Relaxed structures from a DFT study of H at the Σ5 (210)[001] symmetric tilt grain boundary in bcc W

They can include metastable forms and reference structures, such as a clean host or a free molecule. Learned potentials proposed many of the starting structures, and made any amorphous part.

A slab (145 W atoms), relaxed in r2SCAN with the first 21 atoms held:
145
Lattice="12.676 0 0 0 7.0861 0 0 0 38.6" pbc="T T F"
W 5.509 6.376 17.733
W 2.324 6.441 17.822
W 8.72 6.402 17.778
W 11.882 6.481 17.849
W 0.791 4.147 18.247
W 3.969 4.187 18.225
W 7.106 4.219 18.223
W 10.26 4.182 18.231
W 5.672 1.766 18.973
W 8.247 1.747 19.134
W 3.168 1.678 19.284
W 10.762 1.746 19.426
W 0.662 1.762 19.588
W 5.532 4.149 20.317
W 2.357 4.187 20.337
W 8.745 4.184 20.334
W 11.898 4.22 20.34
W 4.002 6.439 20.74
W 7.122 6.482 20.714
W 0.82 6.38 20.831
W 10.286 6.406 20.784
W 2.316 4.883 6.497
W 11.898 4.883 6.499
W 0.769 2.86 7.104
W 3.871 2.878 7.123
W 10.345 2.877 7.125
W 7.111 2.747 7.166
W 2.37 0.743 7.742
W 11.846 0.744 7.747
W 5.527 0.8 7.741
W 8.692 0.798 7.744
W 0.769 5.67 8.385
W 3.941 5.679 8.372
W 10.276 5.678 8.376
W 7.109 5.749 8.456
W 5.528 3.572 9.097
W 8.69 3.571 9.101
W 2.354 3.54 9.158
W 11.861 3.542 9.162
W 0.769 1.395 9.837
W 3.948 1.417 9.826
W 7.11 1.427 9.847
W 10.268 1.418 9.831
W 5.532 6.38 10.514
W 8.687 6.379 10.518
W 2.365 6.375 10.55
W 11.85 6.375 10.556
W 3.946 4.263 11.245
W 0.769 4.268 11.271
W 7.11 4.257 11.251
W 10.27 4.263 11.254
W 5.522 2.135 11.943
W 8.697 2.136 11.949
W 2.348 2.132 11.966
W 11.866 2.134 11.97
W 7.112 0.006 12.647
W 0.766 0.014 12.689
W 3.93 0.01 12.656
W 10.287 0.012 12.669
W 2.349 4.98 13.395
W 5.522 4.984 13.37
W 8.697 4.985 13.38
W 11.864 4.981 13.402
W 3.936 2.855 14.046
W 7.11 2.856 14.032
W 0.768 2.855 14.087
W 10.28 2.856 14.067
W 2.342 0.711 14.797
W 5.521 0.709 14.759
W 8.703 0.711 14.776
W 11.864 0.716 14.816
W 3.937 5.696 15.516
W 7.11 5.693 15.503
W 10.281 5.706 15.537
W 0.767 5.715 15.569
W 5.536 3.548 16.15
W 2.37 3.557 16.175
W 8.675 3.559 16.162
W 11.854 3.559 16.184
W 3.956 1.41 16.801
W 7.11 1.398 16.758
W 10.23 1.43 16.883
W 0.779 1.454 16.979
W 5.546 1.46 21.587
W 8.774 1.436 21.681
W 2.374 1.417 21.764
W 11.896 1.405 21.804
W 0.793 3.552 22.412
W 3.958 3.571 22.395
W 7.148 3.564 22.375
W 10.328 3.569 22.406
W 2.391 5.706 23.048
W 5.561 5.724 22.996
W 8.723 5.715 23.027
W 11.894 5.701 23.061
W 0.807 0.719 23.81
W 3.986 0.721 23.763
W 7.14 0.728 23.752
W 10.302 0.718 23.785
W 2.392 2.866 24.519
W 5.56 2.868 24.478
W 8.725 2.867 24.496
W 11.895 2.868 24.534
W 0.806 4.992 25.183
W 3.978 4.998 25.181
W 7.14 4.991 25.155
W 10.307 5 25.191
W 2.396 0.022 25.91
W 5.564 0.026 25.881
W 8.716 0.025 25.895
W 11.894 0.021 25.92
W 3.979 2.139 26.599
W 10.306 2.138 26.606
W 0.806 2.154 26.621
W 7.141 2.156 26.603
W 2.392 4.28 27.314
W 5.561 4.279 27.298
W 8.722 4.28 27.305
W 11.896 4.279 27.321
W 0.806 6.394 28.016
W 7.14 6.392 27.997
W 3.978 6.395 28.052
W 10.307 6.396 28.059
W 2.388 1.431 28.74
W 5.564 1.43 28.729
W 8.718 1.431 28.733
W 11.9 1.431 28.745
W 0.805 3.597 29.445
W 3.976 3.56 29.4
W 7.142 3.596 29.431
W 10.309 3.559 29.405
W 2.396 5.704 30.186
W 5.556 5.701 30.179
W 8.729 5.701 30.182
W 11.89 5.704 30.19
W 0.804 0.784 30.807
W 7.143 0.78 30.79
W 3.975 0.825 30.852
W 10.311 0.824 30.858
W 2.41 2.877 31.443
W 5.545 2.873 31.437
W 8.739 2.872 31.441
W 11.877 2.877 31.446
W 3.981 4.893 32.03
W 10.306 4.892 32.033

A slab (1 H and 145 W atoms), relaxed in r2SCAN with the first 21 atoms held:
146
Lattice="12.676 0 0 0 7.0861 0 0 0 38.6" pbc="T T F"
W 5.509 6.376 17.733
W 2.324 6.441 17.822
W 8.72 6.402 17.778
W 11.882 6.481 17.849
W 0.792 4.147 18.247
W 3.969 4.187 18.225
W 7.107 4.219 18.223
W 10.26 4.182 18.231
W 5.672 1.766 18.973
W 8.247 1.747 19.135
W 3.168 1.678 19.284
W 10.762 1.746 19.426
W 0.662 1.762 19.589
W 5.533 4.149 20.318
W 2.357 4.187 20.337
W 8.745 4.184 20.334
W 11.898 4.22 20.34
W 4.002 6.439 20.74
W 7.122 6.482 20.714
W 0.82 6.38 20.831
W 10.286 6.406 20.784
H 9.058 1.845 6.231
W 2.279 4.947 6.514
W 11.92 4.904 6.515
W 0.755 2.863 7.121
W 10.364 2.877 7.107
W 3.814 2.876 7.167
W 2.333 0.733 7.731
W 11.882 0.745 7.757
W 5.46 0.783 7.809
W 8.769 0.791 7.793
W 0.769 5.665 8.428
W 3.944 5.71 8.375
W 10.277 5.698 8.374
W 7.114 5.769 8.472
W 5.539 3.583 9.094
W 8.672 3.591 9.092
W 2.36 3.532 9.157
W 11.878 3.55 9.181
W 3.952 1.413 9.829
W 10.264 1.418 9.821
W 7.115 1.466 9.789
W 0.766 1.403 9.853
W 5.541 6.388 10.526
W 8.678 6.386 10.532
W 2.367 6.378 10.56
W 11.84 6.381 10.571
W 3.956 4.267 11.234
W 7.108 4.259 11.236
W 10.261 4.266 11.241
W 0.765 4.269 11.295
W 5.527 2.138 11.94
W 8.693 2.139 11.942
W 2.351 2.138 11.97
W 11.863 2.139 11.979
W 7.112 0.017 12.637
W 0.766 0.022 12.699
W 3.931 0.011 12.661
W 10.285 0.013 12.673
W 2.351 4.984 13.399
W 5.527 4.987 13.367
W 8.696 4.987 13.377
W 11.865 4.983 13.406
W 3.938 2.861 14.043
W 7.11 2.861 14.033
W 0.768 2.855 14.095
W 10.277 2.862 14.064
W 2.344 0.714 14.799
W 5.523 0.713 14.756
W 8.701 0.716 14.774
W 11.864 0.718 14.819
W 3.939 5.698 15.519
W 7.11 5.698 15.501
W 10.278 5.709 15.541
W 0.767 5.715 15.569
W 5.538 3.551 16.149
W 2.371 3.56 16.177
W 8.675 3.563 16.161
W 11.854 3.561 16.185
W 3.959 1.411 16.8
W 7.111 1.401 16.759
W 10.228 1.432 16.881
W 0.781 1.453 16.983
W 5.547 1.457 21.583
W 8.775 1.431 21.678
W 2.373 1.413 21.764
W 11.896 1.402 21.804
W 0.793 3.55 22.413
W 3.957 3.563 22.39
W 7.148 3.559 22.375
W 10.329 3.562 22.403
W 2.391 5.701 23.045
W 5.56 5.718 22.993
W 8.724 5.709 23.024
W 11.894 5.697 23.058
W 7.14 0.72 23.747
W 0.807 0.715 23.808
W 3.986 0.716 23.764
W 10.302 0.714 23.786
W 2.392 2.86 24.518
W 5.559 2.859 24.474
W 8.725 2.858 24.493
W 11.895 2.863 24.534
W 0.806 4.988 25.187
W 3.978 4.987 25.173
W 7.14 4.981 25.154
W 10.308 4.989 25.183
W 2.397 0.016 25.908
W 5.563 0.018 25.875
W 8.717 0.018 25.89
W 11.893 0.016 25.918
W 0.806 2.145 26.627
W 3.979 2.135 26.604
W 7.14 2.14 26.593
W 10.305 2.135 26.611
W 2.387 4.271 27.312
W 5.557 4.269 27.293
W 8.725 4.27 27.3
W 11.9 4.27 27.319
W 0.805 6.384 28.035
W 3.965 6.383 28.03
W 7.14 6.38 27.98
W 10.319 6.383 28.037
W 2.384 1.43 28.741
W 5.556 1.406 28.736
W 8.726 1.407 28.74
W 11.903 1.43 28.747
W 7.141 3.54 29.397
W 10.31 3.549 29.419
W 3.974 3.55 29.415
W 0.805 3.594 29.458
W 2.375 5.714 30.173
W 5.562 5.681 30.165
W 8.722 5.681 30.168
W 11.909 5.713 30.176
W 7.143 0.741 30.816
W 0.803 0.82 30.814
W 3.945 0.767 30.845
W 10.339 0.766 30.852
W 2.448 2.904 31.448
W 5.578 2.869 31.482
W 8.705 2.87 31.485
W 11.838 2.904 31.45
W 7.14 4.798 32.106
W 4.056 4.938 32.058
W 10.23 4.938 32.06

A slab (145 W atoms), relaxed in r2SCAN with the first 21 atoms held:
145
Lattice="12.676 0 0 0 7.0861 0 0 0 38.6" pbc="T T F"
W 5.509 6.376 17.733
W 2.324 6.441 17.822
W 8.72 6.402 17.778
W 11.882 6.481 17.849
W 0.791 4.147 18.247
W 3.969 4.187 18.225
W 7.106 4.219 18.223
W 10.26 4.182 18.231
W 5.672 1.766 18.973
W 8.247 1.747 19.134
W 3.168 1.678 19.284
W 10.762 1.746 19.426
W 0.662 1.762 19.588
W 5.532 4.149 20.317
W 2.357 4.187 20.337
W 8.745 4.184 20.334
W 11.898 4.22 20.34
W 4.002 6.439 20.74
W 7.122 6.482 20.714
W 0.82 6.38 20.831
W 10.286 6.406 20.784
W 2.258 4.94 6.507
W 11.954 4.938 6.507
W 0.768 2.846 7.119
W 3.814 2.879 7.164
W 10.399 2.878 7.166
W 2.339 0.732 7.731
W 11.874 0.734 7.736
W 5.456 0.779 7.808
W 8.759 0.778 7.81
W 0.768 5.663 8.431
W 3.943 5.71 8.373
W 10.273 5.71 8.376
W 7.109 5.769 8.475
W 5.542 3.587 9.09
W 8.674 3.587 9.094
W 2.357 3.529 9.157
W 11.856 3.531 9.16
W 3.951 1.413 9.827
W 10.263 1.413 9.832
W 7.108 1.467 9.794
W 0.768 1.399 9.85
W 5.538 6.39 10.528
W 8.679 6.39 10.531
W 2.37 6.377 10.562
W 11.842 6.377 10.567
W 3.957 4.267 11.233
W 7.109 4.26 11.234
W 10.258 4.267 11.242
W 0.768 4.272 11.297
W 5.526 2.139 11.939
W 8.692 2.14 11.944
W 2.349 2.138 11.969
W 11.862 2.14 11.973
W 7.111 0.018 12.638
W 0.765 0.023 12.7
W 3.929 0.011 12.661
W 10.285 0.013 12.674
W 2.348 4.983 13.396
W 5.524 4.987 13.367
W 8.694 4.989 13.376
W 11.864 4.984 13.404
W 3.937 2.861 14.042
W 7.109 2.862 14.032
W 0.767 2.855 14.096
W 10.277 2.863 14.063
W 2.343 0.713 14.798
W 5.523 0.714 14.756
W 8.701 0.716 14.773
W 11.862 0.718 14.816
W 3.94 5.699 15.52
W 7.11 5.699 15.501
W 10.278 5.709 15.541
W 0.767 5.715 15.568
W 5.537 3.552 16.149
W 2.371 3.56 16.175
W 8.675 3.564 16.161
W 11.854 3.561 16.185
W 3.958 1.412 16.8
W 7.111 1.401 16.759
W 10.228 1.432 16.881
W 0.781 1.453 16.984
W 5.547 1.457 21.583
W 8.775 1.432 21.678
W 2.373 1.414 21.764
W 11.896 1.403 21.804
W 0.793 3.551 22.413
W 3.957 3.565 22.39
W 7.147 3.56 22.375
W 10.329 3.563 22.403
W 2.391 5.703 23.046
W 5.56 5.719 22.993
W 8.724 5.71 23.025
W 11.894 5.698 23.059
W 7.14 0.721 23.747
W 0.807 0.717 23.808
W 3.986 0.718 23.765
W 10.302 0.715 23.786
W 2.392 2.862 24.519
W 5.56 2.861 24.475
W 8.725 2.86 24.493
W 11.895 2.864 24.534
W 0.806 4.99 25.187
W 3.978 4.989 25.174
W 7.14 4.982 25.154
W 10.308 4.991 25.184
W 2.397 0.018 25.909
W 5.563 0.021 25.876
W 8.717 0.02 25.89
W 11.894 0.018 25.918
W 0.806 2.147 26.627
W 3.979 2.138 26.605
W 7.14 2.142 26.594
W 10.305 2.138 26.611
W 2.387 4.273 27.313
W 5.557 4.271 27.294
W 8.725 4.272 27.3
W 11.9 4.273 27.32
W 0.806 6.386 28.035
W 3.965 6.385 28.031
W 7.14 6.383 27.98
W 10.319 6.386 28.038
W 2.384 1.433 28.742
W 5.556 1.409 28.736
W 8.726 1.409 28.741
W 11.903 1.433 28.747
W 7.141 3.543 29.397
W 3.974 3.553 29.416
W 10.311 3.552 29.42
W 0.805 3.597 29.459
W 2.375 5.716 30.174
W 5.562 5.683 30.166
W 8.722 5.684 30.168
W 11.91 5.716 30.177
W 7.143 0.743 30.817
W 0.803 0.823 30.815
W 3.945 0.769 30.845
W 10.339 0.769 30.853
W 2.448 2.906 31.449
W 5.578 2.872 31.483
W 8.705 2.873 31.486
W 11.838 2.907 31.451
W 7.14 4.801 32.107
W 4.056 4.941 32.058
W 10.23 4.941 32.061

A slab (1 H and 145 W atoms), relaxed in r2SCAN with the first 21 atoms held:
146
Lattice="12.676 0 0 0 7.0861 0 0 0 38.6" pbc="T T F"
W 5.509 6.376 17.733
W 2.324 6.441 17.822
W 8.72 6.402 17.778
W 11.882 6.481 17.849
W 0.792 4.147 18.247
W 3.969 4.187 18.225
W 7.107 4.219 18.223
W 10.26 4.182 18.231
W 5.672 1.766 18.973
W 8.247 1.747 19.135
W 3.168 1.678 19.284
W 10.762 1.746 19.426
W 0.662 1.762 19.589
W 5.533 4.149 20.318
W 2.357 4.187 20.337
W 8.745 4.184 20.334
W 11.898 4.22 20.34
W 4.002 6.439 20.74
W 7.122 6.482 20.714
W 0.82 6.38 20.831
W 10.286 6.406 20.784
W 11.846 4.862 6.518
W 0.732 2.84 7.136
W 10.307 2.861 7.137
W 7.137 2.746 7.179
W 3.907 2.765 7.178
H 2.413 6.042 7.175
W 11.854 0.792 7.741
W 2.371 0.761 7.766
W 5.524 0.802 7.752
W 8.688 0.763 7.761
W 0.744 5.661 8.358
W 3.954 5.702 8.414
W 7.107 5.743 8.447
W 10.288 5.662 8.375
W 2.356 3.559 9.116
W 5.522 3.568 9.089
W 8.686 3.57 9.113
W 11.864 3.546 9.167
W 0.776 1.414 9.843
W 10.273 1.416 9.837
W 3.943 1.419 9.852
W 7.104 1.422 9.852
W 2.361 6.375 10.541
W 5.523 6.38 10.511
W 8.688 6.378 10.534
W 11.866 6.375 10.523
W 3.941 4.259 11.247
W 7.104 4.257 11.247
W 0.776 4.266 11.261
W 10.275 4.264 11.258
W 2.349 2.139 11.959
W 5.521 2.133 11.951
W 8.699 2.138 11.956
W 11.865 2.131 11.972
W 0.767 0.013 12.683
W 3.928 0.008 12.658
W 7.114 0.006 12.65
W 10.286 0.012 12.67
W 2.349 4.982 13.393
W 5.521 4.987 13.368
W 8.698 4.985 13.385
W 11.865 4.986 13.393
W 3.935 2.855 14.048
W 7.11 2.856 14.033
W 0.767 2.858 14.085
W 10.28 2.857 14.069
W 2.341 0.713 14.796
W 5.521 0.709 14.762
W 8.704 0.711 14.775
W 11.865 0.716 14.815
W 3.936 5.698 15.515
W 7.109 5.692 15.503
W 10.281 5.707 15.537
W 0.767 5.717 15.568
W 5.535 3.548 16.151
W 2.369 3.559 16.176
W 8.676 3.557 16.164
W 11.856 3.564 16.18
W 3.954 1.41 16.801
W 7.11 1.396 16.76
W 10.232 1.429 16.883
W 0.776 1.457 16.977
W 5.547 1.457 21.583
W 8.775 1.431 21.678
W 2.374 1.414 21.764
W 11.896 1.402 21.804
W 0.793 3.55 22.413
W 3.957 3.564 22.39
W 7.148 3.56 22.375
W 10.329 3.562 22.403
W 2.391 5.702 23.046
W 5.56 5.719 22.994
W 8.724 5.71 23.025
W 11.895 5.698 23.059
W 7.14 0.72 23.747
W 0.807 0.716 23.808
W 3.986 0.717 23.764
W 10.302 0.714 23.786
W 2.392 2.86 24.519
W 5.559 2.859 24.475
W 8.725 2.859 24.493
W 11.895 2.863 24.534
W 0.806 4.989 25.187
W 3.978 4.988 25.173
W 7.14 4.981 25.154
W 10.308 4.99 25.183
W 2.397 0.017 25.909
W 5.563 0.019 25.876
W 8.717 0.018 25.89
W 11.894 0.017 25.918
W 0.806 2.146 26.627
W 3.979 2.136 26.605
W 7.141 2.141 26.594
W 10.305 2.136 26.611
W 2.388 4.272 27.313
W 5.557 4.27 27.294
W 8.725 4.271 27.3
W 11.9 4.271 27.319
W 0.806 6.385 28.035
W 3.966 6.384 28.03
W 7.14 6.381 27.98
W 10.319 6.385 28.038
W 2.385 1.431 28.742
W 5.556 1.407 28.737
W 8.726 1.408 28.741
W 11.903 1.431 28.747
W 7.142 3.541 29.397
W 3.974 3.551 29.415
W 10.311 3.55 29.42
W 0.805 3.595 29.458
W 2.375 5.715 30.174
W 5.562 5.681 30.166
W 8.722 5.682 30.168
W 11.91 5.715 30.177
W 7.143 0.742 30.817
W 0.804 0.821 30.815
W 3.945 0.768 30.845
W 10.34 0.767 30.853
W 2.449 2.905 31.448
W 5.578 2.87 31.483
W 8.705 2.871 31.486
W 11.838 2.905 31.451
W 7.14 4.799 32.106
W 4.056 4.939 32.058
W 10.231 4.939 32.061

A slab (1 H and 146 W atoms), relaxed in r2SCAN with the first 21 atoms held:
147
Lattice="12.676 0 0 0 7.0861 0 0 0 38.6" pbc="T T F"
W 5.509 6.376 17.733
W 2.324 6.441 17.822
W 8.72 6.402 17.778
W 11.882 6.481 17.849
W 0.792 4.147 18.247
W 3.969 4.187 18.225
W 7.107 4.219 18.223
W 10.26 4.182 18.231
W 5.672 1.766 18.973
W 8.247 1.747 19.135
W 3.168 1.678 19.284
W 10.762 1.746 19.426
W 0.662 1.762 19.589
W 5.533 4.149 20.318
W 2.357 4.187 20.337
W 8.745 4.184 20.334
W 11.898 4.22 20.34
W 4.002 6.439 20.74
W 7.122 6.482 20.714
W 0.82 6.38 20.831
W 10.286 6.406 20.784
W 2.32 4.89 6.5
W 11.894 4.891 6.502
H 7.108 6.872 6.91
W 0.769 2.868 7.106
W 3.877 2.887 7.12
W 10.34 2.887 7.122
W 7.111 2.806 7.163
W 2.377 0.754 7.743
W 5.53 0.819 7.72
W 8.689 0.817 7.723
W 11.839 0.755 7.748
W 0.77 5.68 8.38
W 3.932 5.682 8.377
W 10.285 5.681 8.381
W 7.109 5.733 8.456
W 5.524 3.584 9.103
W 8.694 3.583 9.107
W 2.354 3.546 9.161
W 11.862 3.548 9.164
W 0.769 1.401 9.833
W 3.948 1.424 9.822
W 7.11 1.436 9.838
W 10.269 1.424 9.827
W 2.366 6.38 10.549
W 5.533 6.384 10.514
W 8.686 6.384 10.518
W 11.849 6.38 10.555
W 3.946 4.266 11.248
W 0.769 4.273 11.27
W 7.11 4.262 11.251
W 10.271 4.266 11.256
W 5.522 2.139 11.942
W 8.697 2.14 11.948
W 2.348 2.135 11.966
W 11.866 2.137 11.971
W 7.112 0.011 12.645
W 0.766 0.018 12.688
W 3.931 0.013 12.655
W 10.286 0.016 12.668
W 2.35 4.984 13.395
W 5.523 4.987 13.37
W 8.697 4.988 13.38
W 11.864 4.984 13.402
W 3.936 2.857 14.047
W 7.11 2.858 14.032
W 0.768 2.858 14.087
W 10.279 2.859 14.068
W 2.343 0.714 14.797
W 5.521 0.711 14.759
W 8.703 0.713 14.776
W 11.864 0.719 14.816
W 3.937 5.699 15.517
W 7.11 5.695 15.503
W 10.281 5.708 15.538
W 0.767 5.718 15.569
W 5.537 3.549 16.15
W 2.37 3.559 16.175
W 8.676 3.561 16.162
W 11.854 3.561 16.184
W 3.956 1.411 16.802
W 7.111 1.399 16.758
W 10.23 1.431 16.883
W 0.779 1.456 16.979
W 5.547 1.455 21.582
W 8.775 1.43 21.677
W 2.373 1.412 21.764
W 11.896 1.401 21.804
W 0.793 3.548 22.413
W 3.957 3.561 22.39
W 7.148 3.557 22.375
W 10.329 3.56 22.403
W 2.391 5.699 23.046
W 5.56 5.716 22.993
W 8.724 5.707 23.024
W 11.895 5.695 23.059
W 7.14 0.717 23.747
W 0.807 0.712 23.808
W 3.986 0.713 23.764
W 10.302 0.711 23.786
W 2.392 2.857 24.518
W 5.559 2.856 24.474
W 8.725 2.855 24.493
W 11.895 2.859 24.534
W 0.806 4.985 25.187
W 3.978 4.983 25.173
W 7.14 4.977 25.154
W 10.308 4.985 25.183
W 2.397 0.012 25.908
W 5.563 0.015 25.875
W 8.717 0.014 25.89
W 11.894 0.012 25.918
W 0.806 2.14 26.627
W 3.979 2.131 26.604
W 7.14 2.136 26.593
W 10.305 2.131 26.611
W 2.387 4.266 27.312
W 5.557 4.264 27.293
W 8.725 4.265 27.3
W 11.9 4.266 27.319
W 0.806 6.379 28.035
W 3.965 6.378 28.03
W 7.14 6.375 27.98
W 10.319 6.379 28.037
W 2.384 1.425 28.741
W 5.556 1.401 28.736
W 8.726 1.402 28.74
W 11.903 1.425 28.747
W 3.974 3.545 29.415
W 7.141 3.535 29.397
W 10.311 3.544 29.419
W 0.805 3.589 29.458
W 2.375 5.708 30.173
W 5.562 5.675 30.165
W 8.722 5.676 30.168
W 11.91 5.708 30.176
W 7.143 0.735 30.816
W 0.803 0.814 30.814
W 3.944 0.761 30.845
W 10.34 0.761 30.852
W 2.448 2.898 31.448
W 5.578 2.864 31.482
W 8.705 2.864 31.485
W 11.838 2.898 31.45
W 7.14 4.792 32.106
W 4.056 4.932 32.058
W 10.23 4.932 32.06

A slab (1 H and 146 W atoms), relaxed in r2SCAN with the first 21 atoms held:
147
Lattice="12.676 0 0 0 7.0861 0 0 0 38.6" pbc="T T F"
W 5.509 6.376 17.733
W 2.324 6.441 17.822
W 8.72 6.402 17.778
W 11.882 6.481 17.849
W 0.792 4.147 18.247
W 3.969 4.187 18.225
W 7.107 4.219 18.223
W 10.26 4.182 18.231
W 5.672 1.766 18.973
W 8.247 1.747 19.135
W 3.168 1.678 19.284
W 10.762 1.746 19.426
W 0.662 1.762 19.589
W 5.533 4.149 20.318
W 2.357 4.187 20.337
W 8.745 4.184 20.334
W 11.898 4.22 20.34
W 4.002 6.439 20.74
W 7.122 6.482 20.714
W 0.82 6.38 20.831
W 10.286 6.406 20.784
W 2.315 4.888 6.497
W 11.898 4.889 6.499
W 0.768 2.865 7.104
W 3.87 2.883 7.123
W 10.344 2.883 7.125
W 7.111 2.753 7.166
W 2.369 0.748 7.742
W 11.845 0.75 7.747
W 5.526 0.805 7.741
W 8.691 0.804 7.743
W 0.769 5.675 8.385
W 3.94 5.684 8.372
W 10.276 5.683 8.377
W 7.108 5.754 8.456
W 5.527 3.577 9.097
W 8.689 3.576 9.101
W 2.354 3.545 9.158
W 11.86 3.547 9.161
W 0.769 1.4 9.836
W 3.947 1.422 9.826
W 7.109 1.432 9.847
W 10.268 1.422 9.831
W 5.531 6.384 10.514
W 8.686 6.384 10.517
W 2.364 6.379 10.55
W 11.849 6.38 10.556
W 3.946 4.267 11.245
W 0.768 4.272 11.271
W 7.109 4.262 11.251
W 10.27 4.267 11.254
W 5.521 2.139 11.943
W 8.697 2.14 11.949
W 2.348 2.136 11.965
W 11.865 2.138 11.97
W 7.112 0.01 12.647
W 0.766 0.018 12.689
W 3.929 0.013 12.656
W 10.286 0.016 12.669
W 2.349 4.983 13.395
W 5.522 4.988 13.37
W 8.697 4.989 13.38
W 11.864 4.984 13.402
W 3.935 2.858 14.046
W 7.109 2.859 14.032
W 0.768 2.858 14.088
W 10.279 2.859 14.067
W 2.342 0.714 14.797
W 5.521 0.712 14.758
W 8.703 0.714 14.775
W 11.864 0.719 14.816
W 3.937 5.698 15.517
W 7.11 5.695 15.503
W 10.28 5.708 15.537
W 0.767 5.717 15.569
W 5.536 3.55 16.149
W 2.37 3.559 16.175
W 8.675 3.561 16.162
W 11.854 3.561 16.184
W 3.955 1.411 16.802
W 7.11 1.399 16.758
W 10.23 1.431 16.883
W 0.779 1.456 16.979
W 5.546 1.455 21.581
W 8.774 1.429 21.677
W 2.373 1.412 21.764
W 11.896 1.401 21.805
W 0.792 3.548 22.413
W 3.956 3.561 22.39
W 7.147 3.558 22.375
W 10.329 3.56 22.403
W 2.39 5.699 23.046
W 5.559 5.716 22.993
W 8.723 5.707 23.024
W 11.894 5.695 23.06
W 7.139 0.717 23.746
W 0.805 0.713 23.809
W 3.984 0.713 23.764
W 10.302 0.711 23.787
W 2.39 2.857 24.518
W 5.558 2.855 24.473
W 8.725 2.855 24.492
W 11.893 2.86 24.535
W 0.804 4.984 25.188
W 3.976 4.983 25.172
W 7.138 4.977 25.153
W 10.307 4.986 25.184
W 2.395 0.013 25.908
W 5.562 0.015 25.874
W 8.717 0.015 25.89
W 11.893 0.012 25.92
W 0.805 2.14 26.629
W 3.978 2.132 26.604
W 7.138 2.135 26.591
W 10.304 2.131 26.612
W 2.384 4.265 27.315
W 5.556 4.264 27.29
W 8.724 4.266 27.297
W 11.9 4.266 27.323
W 0.805 6.381 28.037
W 3.964 6.377 28.026
W 7.139 6.376 27.979
W 10.317 6.382 28.04
W 2.385 1.419 28.739
W 5.554 1.4 28.734
W 8.724 1.401 28.739
W 11.902 1.42 28.751
W 3.973 3.543 29.414
W 7.138 3.535 29.393
W 10.302 3.543 29.415
W 0.805 3.585 29.461
W 2.372 5.711 30.171
W 5.56 5.675 30.163
W 8.726 5.679 30.17
W 11.908 5.693 30.174
W 7.151 0.734 30.81
W 0.804 0.782 30.826
W 3.94 0.757 30.836
W 10.32 0.733 30.886
W 2.471 2.914 31.434
W 11.8 2.914 31.447
W 5.581 2.864 31.478
W 8.701 2.875 31.483
H 11.925 1.117 32.099
W 7.126 4.788 32.107
W 4.058 4.936 32.062
W 10.239 4.937 32.07
